Relaxed structures from a DFT study of the aqueous cleavage of the Si-H bond of SiH(GeH3)F-H (a cluster model of SiGe) by HF; 3 further explicit waters

They can include metastable forms and fragments. Learned potentials proposed many of the starting structures.

The reactants' complex (2 F, 1 Ge, 12 H, 3 O and 1 Si atoms, singlet), relaxed in B3LYP-D4 in a continuum of water:
19
pbc="F F F"
F 1.157 -3.84 0.785
Si 1.036 -2.285 0.204
Ge -0.561 -1.246 1.644
H 2.428 -1.803 0.319
F -1.658 2.749 -0.268
O -1.319 0.652 -2.085
O 1 0.115 -0.778
O 0.511 2.309 0.715
H 0.601 -2.505 -1.192
H 0.132 -0.25 2.596
H -1.275 -2.31 2.506
H -1.629 -0.481 0.841
H 0.185 0.242 -1.333
H -1.978 -0.046 -1.949
H -1.605 1.386 -1.502
H 1.747 0.186 -1.392
H -0.744 2.602 0.159
H 0.827 1.51 0.212
H 1.147 3.016 0.519

The products' complex (2 F, 1 Ge, 12 H, 3 O and 1 Si atoms, singlet), relaxed in B3LYP-D4 in a continuum of water:
19
pbc="F F F"
F -2.27 1.388 -1.537
Si -1.355 0.754 -0.262
Ge 0.735 0.688 -1.424
H -1.024 -1.743 -2.735
F -1.595 2.074 0.686
O 1.639 1.496 2.266
O 0.423 -2.481 0.968
O -0.423 0.024 1.392
H -2.244 -0.401 -0.041
H 1.728 1.695 -0.798
H 1.388 -0.708 -1.325
H 0.594 1.04 -2.921
H 2.008 1.914 1.47
H 1.351 2.237 2.822
H -1.699 -2.05 -2.559
H 0.822 -2.46 0.082
H -0.313 -3.109 0.891
H -0.107 -0.916 1.28
H 0.345 0.557 1.745

An intermediate (2 F, 1 Ge, 12 H, 3 O and 1 Si atoms, singlet), relaxed in B3LYP-D4 in a continuum of water:
19
pbc="F F F"
F 2.068 -2.757 -1.155
Si 0.911 -1.512 -1.534
Ge -0.253 -1.813 0.546
H 1.966 -0.473 -1.642
F -0.32 -0.144 -1.986
O 1.664 1.678 0.939
O -0.452 1.864 -0.522
O -2.467 1.465 1.034
H 0.439 -2.208 -2.756
H -0.233 -3.287 1.024
H 0.391 -0.994 1.695
H -1.742 -1.386 0.503
H -0.421 1.057 -1.151
H 1.665 0.772 1.294
H 2.474 1.739 0.407
H 0.396 1.817 0.05
H -1.248 1.73 0.107
H -2.445 0.52 1.265
H -2.395 1.933 1.882

An intermediate (2 F, 1 Ge, 12 H, 3 O and 1 Si atoms, singlet), relaxed in B3LYP-D4 in a continuum of water:
19
pbc="F F F"
F 0.679 -3.879 -0.804
Si 0.409 -2.235 -1.033
Ge -0.15 -1.554 1.189
H 1.734 -1.84 -1.551
F -2.329 1.288 -0.856
O 0.086 0.04 -1.57
O -1.072 2.32 0.942
O 1.47 1.779 0.108
H -0.687 -2.3 -2.021
H 0.876 -0.54 1.737
H -0.17 -2.764 2.152
H -1.54 -0.888 1.242
H -0.119 2.17 0.713
H -0.825 0.368 -1.431
H 0.647 0.653 -1.043
H -1.216 1.839 1.773
H -1.832 1.723 -0.083
H 2.018 1.312 0.759
H 2.02 2.507 -0.224
